Relaxed structures from a DFT study of a vacancy of C next to a vacancy of C in SiC (F-43m)

They can include metastable forms and reference structures, such as a clean host or a free molecule. Learned potentials proposed many of the starting structures, and made any amorphous part.

A periodic cell (C126Si128, charge +2), relaxed in r2SCAN:
254
Lattice="-8.7134 8.7134 8.7134 8.7134 -8.7134 8.7134 8.7134 8.7134 -8.7134" pbc="T T T"
Si 8.64 6.53 -6.487
Si 6.526 8.717 -6.526
C 9.8 7.609 -5.459
C 7.592 5.433 -5.42
C 7.622 9.801 -5.448
Si 8.7 8.713 -4.356
Si 8.704 4.359 -4.345
Si 6.513 6.541 -4.339
Si 10.881 6.54 -4.349
C 11.979 3.272 -3.273
C 5.435 5.444 -3.26
C 9.799 5.447 -3.269
C 7.618 7.624 -3.266
C 5.444 9.806 -3.267
C 3.283 11.985 -3.27
Si 4.356 2.18 -2.179
Si 8.711 2.178 -2.18
Si 6.53 4.357 -2.176
Si 10.889 4.358 -2.176
Si 4.349 6.534 -2.173
Si 8.708 6.537 -2.174
Si 2.178 8.709 -2.176
Si 6.53 8.715 -2.175
Si 4.358 10.884 -2.179
C 3.269 1.086 -1.087
C 1.089 3.264 -1.089
C 5.444 3.265 -1.089
C 9.8 3.267 -1.092
C 14.163 3.262 -1.091
C 3.264 5.444 -1.087
C 7.621 5.446 -1.09
C 1.089 7.625 -1.089
C 5.443 7.625 -1.088
C 3.266 9.805 -1.089
C 1.13 12.038 -1.049
C 1.133 16.267 -1.045
Si 0.019 -0.017 0.017
Si 4.356 0.007 -0.006
Si 13.065 0 -0.001
Si 2.179 2.18 0.001
Si 6.534 2.178 -0.002
Si 10.89 2.178 -0.003
Si 15.255 2.17 0
Si 4.356 4.356 0.001
Si 8.712 4.357 -0.002
Si 2.179 6.532 0.001
Si 6.533 6.534 0.001
Si 0.002 8.709 0
Si 4.356 8.708 0.001
Si 2.182 10.872 0.004
Si 2.253 15.133 0.075
C 3.275 -1.083 1.097
C 11.977 -1.088 1.089
C 1.091 1.086 1.091
C 5.446 1.085 1.087
C 9.8 1.09 1.088
C 14.159 1.085 1.087
C 3.268 3.265 1.09
C 7.624 3.267 1.089
C 11.981 3.267 1.086
C 1.091 5.444 1.086
C 5.447 5.445 1.092
C 9.802 5.446 1.087
C 3.268 7.624 1.091
C 7.622 7.625 1.089
C 1.089 9.805 1.088
C 5.442 9.807 1.087
C -1.092 11.985 1.104
C 3.25 11.986 1.073
Si 4.363 -2.154 2.185
Si 8.712 -2.177 2.177
Si 13.06 -2.177 2.182
Si 2.172 0.008 2.178
Si 6.538 0.003 2.178
Si 10.887 0.001 2.177
Si -0.001 2.18 2.178
Si 4.356 2.177 2.178
Si 8.712 2.179 2.174
Si 13.069 2.177 2.172
Si 2.179 4.356 2.178
Si 6.536 4.355 2.179
Si 10.893 4.358 2.17
Si 0.005 6.534 2.171
Si 4.359 6.533 2.181
Si 8.714 6.536 2.174
Si 2.179 8.708 2.178
Si 6.538 8.711 2.182
Si -0.001 10.884 2.18
Si 4.367 10.88 2.189
Si 2.204 13.072 2.178
C 3.25 -3.246 3.245
C 1.082 12.009 3.241
C 11.976 -3.268 3.269
C 5.45 -1.085 3.272
C 9.799 -1.085 3.27
C 14.153 -1.088 3.271
C 3.265 1.085 3.269
C 7.626 1.093 3.27
C 11.98 1.092 3.268
C 1.089 3.265 3.266
C 5.448 3.267 3.27
C 9.805 3.271 3.268
C -1.082 5.444 3.257
C 3.27 5.445 3.269
C 7.631 5.447 3.273
C 1.09 7.625 3.265
C 5.449 7.624 3.271
C -1.089 9.806 3.265
C 3.265 9.807 3.264
C 7.625 9.8 3.271
C 5.441 11.983 3.263
Si 10.886 2.176 4.347
Si -2.161 6.541 4.335
Si -4.348 8.717 4.347
Si 13.061 -4.357 4.361
Si 6.537 -2.176 4.359
Si 10.887 -2.179 4.358
Si 4.356 0.003 4.36
Si 8.711 0.003 4.359
Si 13.064 0.001 4.359
Si -2.179 2.179 4.355
Si 2.176 2.179 4.357
Si 6.534 2.179 4.356
Si 0.002 4.357 4.352
Si 4.357 4.355 4.358
Si 8.716 4.351 4.352
Si 2.179 6.534 4.355
Si 6.54 6.534 4.363
Si 0.003 8.715 4.352
Si 4.36 8.711 4.36
Si -2.181 10.892 4.356
Si 2.185 10.898 4.353
Si 4.355 13.065 4.356
C 5.44 -3.266 5.438
C 9.798 -3.268 5.444
C 3.265 -1.089 5.443
C 7.626 -1.086 5.448
C 11.977 -1.088 5.447
C 1.086 1.084 5.442
C 5.448 1.093 5.448
C -1.09 3.266 5.443
C 3.266 3.267 5.446
C -3.242 5.433 5.414
C 1.088 5.446 5.443
C -1.088 7.624 5.44
C 3.267 7.625 5.444
C -3.27 9.801 5.444
C 1.088 9.812 5.436
C 5.449 9.8 5.447
C -1.092 11.979 5.446
C 9.807 1.103 5.456
C 7.632 3.277 5.454
C 5.451 5.447 5.453
C 9.824 5.46 5.458
C 7.637 7.616 5.459
Si 6.535 -4.361 6.533
Si 10.889 -4.358 6.536
Si 4.355 -2.177 6.534
Si 8.713 -2.18 6.535
Si 2.175 0.001 6.535
Si 6.537 0.003 6.533
Si -0.002 2.178 6.533
Si 4.352 2.179 6.534
Si 8.71 2.187 6.532
Si 10.897 4.344 6.478
Si -2.167 4.359 6.526
Si 2.176 4.357 6.534
Si 6.53 4.351 6.538
Si -4.31 6.53 6.461
Si 0.004 6.537 6.53
Si 4.352 6.536 6.536
Si -2.178 8.713 6.522
Si 2.179 8.717 6.531
Si 6.539 8.708 6.539
Si 4.358 10.89 6.535
Si 8.729 6.535 6.551
Si -6.519 8.697 6.554
C 3.268 -3.267 7.622
C 7.622 -3.268 7.621
C 1.085 -1.086 7.623
C 5.448 -1.085 7.622
C -1.1 1.098 7.623
C 3.266 1.09 7.622
C 7.634 1.103 7.629
C -3.295 3.295 7.618
C 1.086 3.267 7.622
C 5.446 3.271 7.627
C -1.091 5.447 7.621
C 3.264 5.446 7.624
C 7.636 5.46 7.646
C -3.282 7.609 7.622
C 1.088 7.627 7.62
C 5.443 7.623 7.625
C -1.094 9.798 7.622
C 3.266 9.804 7.621
C 7.639 9.782 7.63
Si 4.359 -4.359 8.71
Si 8.714 -4.358 8.711
Si 2.177 -2.177 8.711
Si 6.536 -2.179 8.709
Si -0.005 0.003 8.714
Si 4.355 0.001 8.709
Si -2.183 2.185 8.72
Si 2.175 2.179 8.712
Si 6.525 2.176 8.708
Si 8.656 4.344 8.719
Si -4.358 4.359 8.74
Si 0.002 4.358 8.711
Si 4.348 4.358 8.715
Si -2.171 6.54 8.703
Si 2.175 6.537 8.712
Si 6.516 6.542 8.721
Si 0 8.714 8.71
C 7.626 -5.45 9.799
C 5.447 -3.268 9.798
C 3.267 -1.087 9.799
C 7.625 -1.088 9.799
C 1.085 1.091 9.801
C 5.446 1.093 9.802
C -1.096 3.272 9.801
C 3.264 3.267 9.803
C 1.086 5.446 9.803
C 5.44 5.446 9.806
C -3.291 5.468 9.786
C -1.093 7.624 9.8
C 7.62 7.616 9.802
Si 6.539 -4.357 10.883
Si 4.36 -2.177 10.882
Si 2.177 0.001 10.887
Si 6.537 0.001 10.886
Si 0 2.176 10.894
Si 4.35 2.177 10.891
Si -2.18 4.351 10.89
Si 2.175 4.355 10.894
Si 6.51 4.356 10.905
C 5.449 -5.451 11.972
C 3.271 -3.268 11.975
C 1.089 -1.09 11.978
C 5.449 -1.088 11.975
C 3.265 1.085 11.981
C 1.086 3.262 11.985
C 5.437 3.263 11.985
C -1.098 5.447 11.975
Si 4.369 -4.358 13.045
Si 2.186 -2.172 13.052
Si 0.004 -0.005 13.075
Si -2.175 2.174 13.074
Si 2.178 2.17 13.076
Si -0.002 4.352 13.07
C 3.266 -1.098 14.155
C 1.095 1.068 14.175
C -1.088 3.261 14.161
C 3.263 3.264 14.161
Si 0.005 2.17 15.253

A periodic cell (C126Si128, charge +2), relaxed in HSE06:
254
Lattice="-8.6976 8.6976 8.6976 8.6976 -8.6976 8.6976 8.6976 8.6976 -8.6976" pbc="T T T"
Si 8.634 6.536 -6.46
Si 6.528 8.697 -6.518
C 9.8 7.579 -5.47
C 5.44 7.609 -5.438
Si 8.692 8.697 -4.354
Si 8.693 4.343 -4.326
Si 6.51 6.529 -4.336
Si 10.871 6.519 -4.343
Si 4.346 8.696 -4.345
C 7.611 3.265 -3.257
C 5.435 5.435 -3.261
C 9.786 5.437 -3.262
C 3.26 7.608 -3.261
C 7.612 7.609 -3.266
C 5.429 9.787 -3.256
C 3.256 11.981 -3.216
Si 4.357 2.187 -2.183
Si 8.713 2.189 -2.17
Si 13.051 2.171 -2.173
Si 6.524 4.352 -2.169
Si 10.878 4.352 -2.169
Si 4.344 6.52 -2.171
Si 8.698 6.524 -2.169
Si 6.518 8.696 -2.172
Si 4.338 10.857 -2.164
C 7.636 1.117 -1.086
C 11.962 1.087 -1.086
C 1.085 3.262 -1.087
C 5.439 3.268 -1.086
C 9.796 3.271 -1.085
C 14.141 3.252 -1.087
C 3.258 5.435 -1.085
C 7.613 5.438 -1.086
C 5.435 7.608 -1.086
C 3.254 9.775 -1.08
C 7.597 9.792 -1.089
C 5.39 11.981 -1.082
C 1.067 11.937 -1.037
Si 4.393 0.036 -0.015
Si 8.702 0.009 -0.001
Si 13.047 0 0.002
Si 2.182 2.177 -0.008
Si 6.537 2.191 0
Si 10.877 2.176 0.002
Si 4.349 4.349 0.003
Si 8.705 4.354 0.002
Si 2.169 6.516 0.005
Si 6.524 6.521 0.003
Si 4.346 8.683 0.005
Si 2.159 10.823 0.015
Si 6.516 10.871 0.012
Si -0.032 13.009 0.031
Si 4.343 12.969 0.095
C 7.61 -1.082 1.088
C 11.959 -1.084 1.089
C 1.101 1.07 1.073
C 5.451 1.109 1.093
C 9.789 1.091 1.091
C 14.143 1.081 1.091
C -1.088 3.256 1.092
C 3.26 3.262 1.089
C 7.62 3.271 1.093
C 11.965 3.26 1.091
C 1.079 5.433 1.095
C 5.44 5.435 1.092
C 9.789 5.44 1.09
C 3.26 7.604 1.091
C 7.608 7.612 1.088
C 1.075 9.767 1.099
C 5.424 9.786 1.089
C 3.211 11.937 1.106
C -1.097 11.951 1.108
C -1.054 16.277 1.072
Si 2.189 -0.039 2.114
Si 8.697 -2.171 2.17
Si 13.041 -2.173 2.173
Si 6.525 0.006 2.173
Si 10.87 0.003 2.178
Si 0.006 2.167 2.168
Si 4.35 2.178 2.173
Si 8.7 2.175 2.174
Si 13.049 2.179 2.183
Si -2.18 4.349 2.183
Si 2.172 4.347 2.178
Si 6.528 4.349 2.179
Si 10.878 4.352 2.174
Si -0.01 6.518 2.184
Si 4.35 6.517 2.18
Si 8.701 6.527 2.174
Si 2.171 8.679 2.182
Si 6.523 8.694 2.179
Si -0.012 10.85 2.185
Si 4.346 10.845 2.202
Si 2.143 13.009 2.206
C 3.258 1.059 3.233
C 3.231 14.141 3.226
C 11.957 -3.259 3.258
C 5.431 -1.092 3.253
C 9.783 -1.086 3.264
C -1.086 1.085 3.26
C 7.613 1.09 3.265
C 11.961 1.095 3.275
C -3.274 3.273 3.284
C 1.081 3.256 3.261
C 5.438 3.263 3.267
C 9.791 3.264 3.268
C -1.106 5.437 3.28
C 3.264 5.432 3.267
C 7.622 5.438 3.273
C 1.086 7.603 3.266
C 5.438 7.607 3.266
C -1.091 9.781 3.265
C 3.255 9.774 3.271
C 7.606 9.787 3.259
C 1.066 11.951 3.27
C 5.426 11.96 3.252
C -1.094 14.114 3.268
Si 13.041 -4.345 4.347
Si 6.517 -2.176 4.344
Si 10.868 -2.177 4.347
Si 4.346 -0.005 4.34
Si 8.692 -0.004 4.349
Si 2.173 2.162 4.333
Si 6.521 2.172 4.348
Si 8.703 4.34 4.347
Si 0.004 8.695 4.348
Si -2.171 10.882 4.345
Si 4.34 13.04 4.342
Si -2.181 2.18 4.355
Si 10.86 2.173 4.355
Si -0.009 4.349 4.354
Si 4.352 4.346 4.354
Si -4.36 4.377 4.371
Si -2.193 6.542 4.367
Si 2.174 6.518 4.353
Si 6.528 6.522 4.354
Si 4.352 8.687 4.358
Si 2.178 10.862 4.36
Si 6.523 10.87 4.351
C 7.604 -5.435 5.433
C 11.957 -5.43 5.432
C 5.423 -3.262 5.424
C 9.779 -3.262 5.432
C 3.257 -1.089 5.43
C 7.605 -1.091 5.434
C 1.083 1.081 5.426
C 5.434 1.084 5.432
C 9.783 1.088 5.448
C -1.11 3.273 5.447
C 3.261 3.252 5.428
C 7.619 3.262 5.445
C 1.084 5.433 5.436
C 5.448 5.435 5.448
C -1.08 7.619 5.434
C 3.262 7.607 5.44
C 7.619 7.605 5.44
C -3.251 9.804 5.425
C 1.088 9.786 5.437
C 5.44 9.781 5.438
C 3.261 11.96 5.432
C 9.817 5.446 5.46
C -3.32 5.475 5.494
Si 8.698 -6.52 6.521
Si 6.518 -4.351 6.519
Si 10.868 -4.348 6.522
Si 4.345 -2.176 6.522
Si 8.692 -2.181 6.521
Si 2.172 0 6.522
Si 6.513 -0.01 6.519
Si 10.867 -0.014 6.526
Si 8.669 2.148 6.525
Si -0.01 2.179 6.52
Si 4.346 2.171 6.518
Si 2.173 4.345 6.517
Si 6.53 4.342 6.532
Si 10.777 4.271 6.528
Si -2.197 4.377 6.534
Si 0.002 6.527 6.52
Si 4.349 6.522 6.526
Si 8.712 6.528 6.522
Si -4.359 6.73 6.532
Si -2.129 8.744 6.508
Si 2.177 8.697 6.526
Si 6.531 8.693 6.526
C 3.266 -3.261 7.611
C 7.604 -3.265 7.608
C 1.085 -1.084 7.61
C 5.431 -1.091 7.609
C 9.78 -1.094 7.612
C 3.26 1.087 7.607
C 7.601 1.076 7.617
C 1.083 3.26 7.605
C 5.439 3.262 7.611
C -1.091 5.441 7.61
C 3.26 5.436 7.606
C 7.646 5.443 7.64
C -7.538 7.566 7.562
C 1.086 7.613 7.61
C 5.442 7.608 7.614
C -3.182 7.694 7.606
C -5.425 9.791 7.599
Si -6.055 6.523 8.229
Si 6.538 -6.536 8.698
Si 4.354 -4.353 8.699
Si 8.693 -4.351 8.699
Si 2.176 -2.172 8.699
Si 6.519 -2.18 8.697
Si -0.004 0.003 8.699
Si 4.346 -0.001 8.695
Si 8.689 -0.018 8.7
Si 2.172 2.176 8.692
Si 6.511 2.165 8.693
Si 0 4.352 8.692
Si 4.343 4.352 8.691
Si -2.161 6.548 8.677
Si 2.173 6.526 8.695
Si 6.517 6.519 8.698
Si -8.638 8.659 8.683
C -5.389 7.567 9.711
C 5.435 -3.265 9.787
C 3.261 -1.084 9.785
C 7.606 -1.094 9.786
C 1.083 1.091 9.78
C 5.434 1.089 9.783
C -1.094 3.264 9.778
C 3.259 3.271 9.773
C -3.286 5.446 9.752
C 1.083 5.44 9.78
C 5.436 5.437 9.783
Si 4.352 -2.171 10.869
Si 2.175 0.009 10.867
Si 6.524 -0.002 10.867
Si -0.001 2.175 10.869
Si 4.344 2.189 10.856
Si -2.173 4.34 10.866
Si 6.5 4.343 10.876
Si 2.171 4.354 10.864
Si -4.348 6.528 10.856
C 3.259 1.117 11.933
C 1.081 3.271 11.949
C -1.099 5.438 11.947
C 3.262 -3.256 11.962
C 1.085 -1.082 11.959
C 5.438 -1.079 11.952
C 5.431 3.265 11.958
Si 2.194 -2.15 13.032
Si 0.001 0.006 13.044
Si 4.363 0.047 13.001
Si 2.174 2.191 13.032
Si -0.006 4.349 13.041
C 3.265 -1.004 14.053
C 1.081 1.109 14.118
Si 2.189 0.036 15.176
C -1.059 1.059 16.311

A periodic cell (C126Si128, charge +1, net moment 1 μB), relaxed in HSE06:
254
Lattice="-8.6976 8.6976 8.6976 8.6976 -8.6976 8.6976 8.6976 8.6976 -8.6976" pbc="T T T"
Si 8.648 6.508 -6.474
Si 6.533 8.69 -6.52
C 9.799 7.571 -5.472
C 5.438 7.612 -5.434
C 7.612 9.78 -5.438
Si 8.694 8.69 -4.359
Si 8.689 4.342 -4.324
Si 6.51 6.529 -4.336
Si 10.872 6.517 -4.344
Si 4.345 8.707 -4.34
C 3.26 3.262 -3.262
C 7.608 3.262 -3.255
C 11.959 3.263 -3.263
C 5.432 5.435 -3.258
C 9.783 5.436 -3.26
C 3.261 7.614 -3.258
C 7.608 7.612 -3.264
C 5.423 9.802 -3.249
C 3.238 12.01 -3.209
Si 8.709 2.184 -2.169
Si 13.051 2.171 -2.172
Si 2.173 4.346 -2.172
Si 6.52 4.35 -2.168
Si 10.876 4.351 -2.169
Si 4.343 6.524 -2.17
Si 8.694 6.526 -2.169
Si 2.171 8.697 -2.17
Si 6.514 8.707 -2.171
Si 4.328 10.895 -2.155
C 7.633 1.109 -1.086
C 11.962 1.086 -1.086
C 14.144 3.249 -1.085
C 1.088 3.255 -1.085
C 5.436 3.262 -1.087
C 9.793 3.269 -1.085
C 3.258 5.435 -1.085
C 7.609 5.438 -1.086
C 1.085 7.609 -1.085
C 5.432 7.614 -1.087
C 3.253 9.789 -1.079
C 7.592 9.801 -1.086
C 5.381 12.011 -1.064
C 1.06 11.948 -1.048
Si 8.704 0.007 0.001
Si 13.047 -0.001 0.003
Si 2.183 2.164 -0.009
Si 6.531 2.181 -0.001
Si 10.876 2.176 0.003
Si -0.001 4.343 0.001
Si 4.345 4.346 0
Si 8.7 4.352 0.002
Si 2.17 6.52 0.004
Si 6.518 6.524 0
Si 4.343 8.697 0.003
Si 2.162 10.853 0.012
C 7.619 -1.08 1.093
C 11.958 -1.083 1.092
C 1.103 1.057 1.07
C 5.446 1.096 1.088
C 9.79 1.091 1.09
C 14.144 1.078 1.091
C -1.084 3.251 1.091
C 3.259 3.255 1.086
C 7.614 3.266 1.088
C 11.965 3.26 1.09
C 1.082 5.432 1.092
C 5.431 5.435 1.085
C 9.785 5.439 1.087
C 3.259 7.609 1.089
C 7.603 7.615 1.084
C 1.078 9.778 1.096
C 5.423 9.793 1.089
C 3.221 11.948 1.114
C -1.1 11.954 1.109
C -1.052 16.268 1.073
Si 2.197 -0.065 2.099
Si 8.702 -2.171 2.179
Si 13.041 -2.172 2.177
Si 6.525 0.003 2.175
Si 10.872 0.008 2.183
Si 0.01 2.157 2.164
Si 4.348 2.167 2.169
Si 8.698 2.175 2.173
Si 13.05 2.178 2.184
Si -2.177 4.345 2.181
Si 2.173 4.343 2.175
Si 6.517 4.347 2.169
Si 10.874 4.351 2.173
Si -0.006 6.519 2.18
Si 4.347 6.52 2.175
Si 8.693 6.527 2.17
Si 2.172 8.688 2.179
Si 6.519 8.7 2.176
Si -0.011 10.854 2.185
Si 4.343 10.859 2.197
Si 2.154 13.01 2.213
C 3.257 1.048 3.229
C 3.239 14.141 3.234
C 7.619 -3.261 3.271
C 11.958 -3.259 3.263
C 5.437 -1.09 3.263
C 9.787 -1.082 3.269
C 7.612 1.089 3.265
C 11.958 1.103 3.279
C -3.273 3.272 3.28
C 1.083 3.251 3.258
C 5.432 3.258 3.261
C 9.784 3.264 3.261
C -1.1 5.435 3.273
C 3.262 5.432 3.263
C 7.601 5.437 3.253
C 1.087 7.606 3.263
C 5.433 7.61 3.262
C -1.091 9.781 3.265
C 3.256 9.777 3.272
C 7.606 9.787 3.259
C 1.065 11.954 3.274
C 5.433 11.959 3.261
C -1.099 14.112 3.273
Si 6.525 -2.175 4.349
Si 4.347 -0.007 4.341
Si 2.174 2.154 4.328
Si 6.519 2.172 4.347
Si 4.35 4.343 4.349
Si 8.685 4.346 4.329
Si 2.174 6.518 4.35
Si 6.522 6.522 4.347
Si 0.004 8.695 4.347
Si -2.174 10.877 4.348
Si 4.345 13.039 4.344
Si 8.702 -4.351 4.355
Si 13.039 -4.348 4.351
Si 10.871 -2.173 4.353
Si 8.696 0.002 4.353
Si -2.182 2.181 4.355
Si 10.861 2.196 4.368
Si -0.007 4.345 4.351
Si -4.365 4.375 4.373
Si -2.188 6.536 4.361
Si 4.35 8.69 4.356
Si 2.179 10.863 4.36
C 7.61 -5.44 5.439
C 5.428 -3.263 5.429
C 9.787 -3.262 5.44
C 3.257 -1.091 5.432
C 7.61 -1.088 5.439
C 1.082 1.078 5.425
C 5.432 1.083 5.433
C 9.782 1.096 5.449
C 3.259 3.249 5.425
C -1.107 3.272 5.447
C 7.611 3.262 5.438
C 1.086 5.432 5.434
C 5.442 5.435 5.443
C 9.759 5.447 5.402
C -1.078 7.615 5.432
C 3.262 7.606 5.439
C 7.609 7.608 5.434
C -3.253 9.795 5.426
C 1.088 9.786 5.438
C 5.438 9.781 5.44
C -3.303 5.467 5.476
Si 6.522 -4.354 6.522
Si 4.346 -2.177 6.523
Si 8.697 -2.178 6.525
Si 2.171 -0.001 6.522
Si 6.515 -0.007 6.521
Si -0.011 2.178 6.519
Si 4.346 2.171 6.518
Si 8.674 2.162 6.528
Si 2.172 4.343 6.516
Si 6.527 4.342 6.526
Si -2.2 4.375 6.539
Si 0.002 6.524 6.521
Si 4.348 6.521 6.525
Si 8.712 6.527 6.508
Si -4.353 6.681 6.527
Si -2.136 8.73 6.512
Si 2.177 8.696 6.526
Si 6.53 8.691 6.524
Si -4.344 10.873 6.517
Si 10.766 4.381 6.551
C 3.265 -3.263 7.612
C 7.608 -3.266 7.609
C 1.082 -1.082 7.611
C 5.432 -1.091 7.61
C 3.259 1.086 7.607
C 7.599 1.08 7.615
C 1.084 3.26 7.604
C 5.437 3.263 7.611
C -1.086 5.441 7.612
C 3.259 5.435 7.606
C 7.637 5.443 7.632
C -7.522 7.531 7.564
C 1.088 7.612 7.61
C 5.439 7.607 7.614
C -3.187 7.673 7.604
C 7.643 9.745 7.615
C -5.425 9.779 7.599
Si -6.017 6.341 8.193
Si 6.543 -6.543 8.698
Si 4.356 -4.355 8.699
Si 2.174 -2.172 8.698
Si 6.522 -2.18 8.697
Si -0.01 0.009 8.697
Si 4.346 -0.002 8.695
Si 8.692 -0.009 8.699
Si -2.195 2.196 8.708
Si 2.171 2.176 8.693
Si 6.511 2.166 8.693
Si 8.659 4.312 8.718
Si 0 4.351 8.695
Si 4.342 4.351 8.693
Si -2.157 6.541 8.694
Si 2.173 6.525 8.698
Si 6.517 6.517 8.697
Si -8.623 8.632 8.674
Si -4.317 8.704 8.682
Si -4.379 4.382 8.804
C -5.39 7.532 9.696
C 5.438 -3.266 9.786
C 3.261 -1.086 9.784
C 7.609 -1.092 9.784
C 1.083 1.091 9.78
C 5.434 1.088 9.784
C -1.087 3.264 9.785
C 3.259 3.269 9.776
C -3.228 5.447 9.81
C 1.086 5.439 9.784
C 5.433 5.436 9.786
Si 4.35 -2.174 10.869
Si 2.172 0.007 10.865
Si 6.524 -0.003 10.867
Si 0 2.175 10.871
Si 4.343 2.184 10.86
Si -2.156 4.346 10.884
Si 6.498 4.342 10.88
Si 2.172 4.352 10.869
Si -4.334 6.528 10.858
C 5.44 -1.082 11.949
C 3.26 1.109 11.936
C 3.259 -3.257 11.958
C 1.08 -1.08 11.95
C 1.085 3.266 11.955
C 5.428 3.262 11.961
Si 2.178 -2.157 13.029
Si -0.002 0.003 13.044
Si 4.359 0.032 13.007
Si 2.175 2.181 13.038
Si -2.173 2.172 13.05
C 3.267 -1.025 14.058
C 1.086 1.095 14.123
Si 2.189 0.006 15.188
Si 0.005 2.166 15.221
